Relaxed structures from a DFT study of N on O's site in In2O3 (Ia-3)

They can include metastable forms, forms that only their symmetry keeps from distorting, and reference structures, such as a clean host or a free molecule. Many lattices were held, and may come from another functional. Learned potentials proposed many of the starting structures, and made any amorphous part.

A supercell with the defect (64 In, 1 N and 95 O atoms, net moment 1 μB), relaxed in HSE06:
160
Lattice="0 -10.157 -10.157 0 -10.157 10.157 -10.157 0 10.157" pbc="T T T"
In -2.19 -10.157 -7.617
O -0.966 -11.581 -6.423
O -1.419 -8.813 -6.049
In -2.536 -12.352 -5.079
In -5.076 -10.154 -5.071
In 0.001 -10.158 -5.079
O -1.419 -13.899 -4.112
O -3.653 -8.81 -4.106
O -4.107 -11.579 -3.733
O -1.345 -11.132 -3.662
O -0.965 -6.496 -3.737
In -0.001 -12.701 -2.889
In -2.195 -15.238 -2.541
In -2.883 -10.162 -2.54
In -2.188 -5.073 -2.537
In -5.08 -12.698 -2.194
In 0 -7.617 -2.195
O -3.736 -14.269 -1.422
O -6.423 -11.129 -1.422
O -1.344 -9.186 -1.436
O -0.972 -13.817 -1.347
O -4.106 -8.739 -1.34
O -0.968 -3.651 -1.343
O -1.42 -16.58 -0.973
O -3.662 -11.502 -0.972
O -1.423 -6.419 -0.974
In -0.002 -15.239 -0.002
In -2.543 -13.044 -0.003
In -7.62 -12.351 0
In -5.087 -10.16 0.001
In -0.013 -10.16 -0.006
In -2.548 -7.96 -0.007
In -5.076 -5.075 0.007
In -2.538 -2.882 0.001
In 0 0.001 -0.001
O -3.658 -16.579 0.971
O -1.435 -11.502 0.965
O -6.509 -8.814 0.969
O -3.657 -6.42 0.972
O -1.421 -1.342 0.97
O -0.969 -18.892 1.341
O -4.112 -13.817 1.344
O -6.055 -11.58 1.343
O -1.005 -8.738 1.317
O -4.106 -3.653 1.347
O -1.347 -14.269 1.417
O -8.817 -11.125 1.423
O -3.755 -9.188 1.419
O -6.422 -6.048 1.424
O -1.345 -4.107 1.421
In -0.008 -12.7 2.19
In -5.082 -7.618 2.195
In -2.885 -15.236 2.538
In -7.276 -10.156 2.54
In -2.218 -10.161 2.534
In -2.882 -5.078 2.54
In -5.085 -12.698 2.882
In -10.156 -7.617 2.884
In -0.028 -7.62 2.856
In -5.073 -2.539 2.89
O -4.109 -16.657 3.739
O -1.343 -16.204 3.656
O -6.423 -14.27 3.662
O -9.189 -13.834 3.735
O -0.996 -11.596 3.725
O -3.754 -11.134 3.656
O -8.815 -9.185 3.659
O -6.052 -8.735 3.736
O -4.111 -6.493 3.732
O -1.335 -6.053 3.653
O -6.423 -4.107 3.659
O -3.73 -0.963 3.661
O -3.656 -13.893 4.107
O -6.509 -11.502 4.108
O -1.493 -8.825 4.102
O -8.736 -6.421 4.107
O -3.654 -3.735 4.11
In -2.533 -17.428 5.079
In -5.066 -15.222 5.085
In -7.62 -13.045 5.079
In -2.542 -12.351 5.076
In -5.084 -10.159 5.08
In -0.012 -10.16 5.065
In -7.62 -7.963 5.08
In -2.554 -7.278 5.076
In -5.082 -5.077 5.08
In -7.615 -2.879 5.079
O -8.738 -11.506 6.045
O -6.475 -16.555 6.076
O -1.42 -13.886 6.051
O -3.674 -8.813 6.059
O -6.501 -6.423 6.05
O -6.047 -13.804 6.426
O -4.103 -11.578 6.423
O -9.188 -8.738 6.423
O -0.974 -6.509 6.419
O -6.048 -3.659 6.423
O -6.407 -19.332 6.52
O -3.724 -16.2 6.502
O -8.811 -14.273 6.499
O -1.337 -11.117 6.493
O -6.428 -9.19 6.502
O -3.736 -6.049 6.498
O -8.812 -4.109 6.498
In -5.057 -17.763 7.29
In -5.083 -7.619 7.277
In -7.268 -15.222 7.631
In -7.966 -10.159 7.618
In -2.882 -10.152 7.614
In -7.274 -5.079 7.618
In -10.152 -17.773 7.957
In -5.075 -12.69 7.966
O -8.81 -16.205 8.734
O -3.733 -14.262 8.739
O -6.423 -11.126 8.739
O -1.338 -9.184 8.729
O -8.813 -6.05 8.735
O -6.044 -16.652 8.823
O -9.19 -11.58 8.804
O -4.102 -8.732 8.817
O -6.052 -6.501 8.815
O -9.188 -1.418 8.817
O -8.736 -18.969 9.174
O -6.495 -13.887 9.193
O -3.653 -11.496 9.186
O -8.739 -8.815 9.193
O -6.501 -3.736 9.187
In -7.618 -17.429 10.157
In -7.625 -12.353 10.152
In -5.07 -10.153 10.153
In -2.538 -7.961 10.158
In -7.622 -7.276 10.163
In -10.156 -5.071 10.152
In -5.081 -5.08 10.156
O -8.736 -13.9 11.124
O -6.477 -8.808 11.123
O -8.735 -3.73 11.129
O -9.187 -16.66 11.499
O -6.048 -11.578 11.501
O -9.194 -6.481 11.497
O -8.829 -11.146 11.557
O -3.734 -9.184 11.588
O -6.425 -6.05 11.579
In -5.08 -7.613 12.356
In -10.155 -2.542 12.351
In -7.963 -15.234 12.697
In -7.252 -10.168 12.678
In -7.963 -5.083 12.696
N -8.905 -9.261 13.676
O -9.185 -13.81 13.891
O -6.076 -8.707 13.922
O -6.476 -11.503 14.273
O -8.713 -6.45 14.278
In -10.155 -15.232 15.234
In -10.154 -5.094 15.239
In -7.576 -7.918 15.285
O -8.731 -11.503 16.219
O -9.157 -8.714 16.552
In -10.153 -12.693 17.428
In -7.959 -10.159 17.772
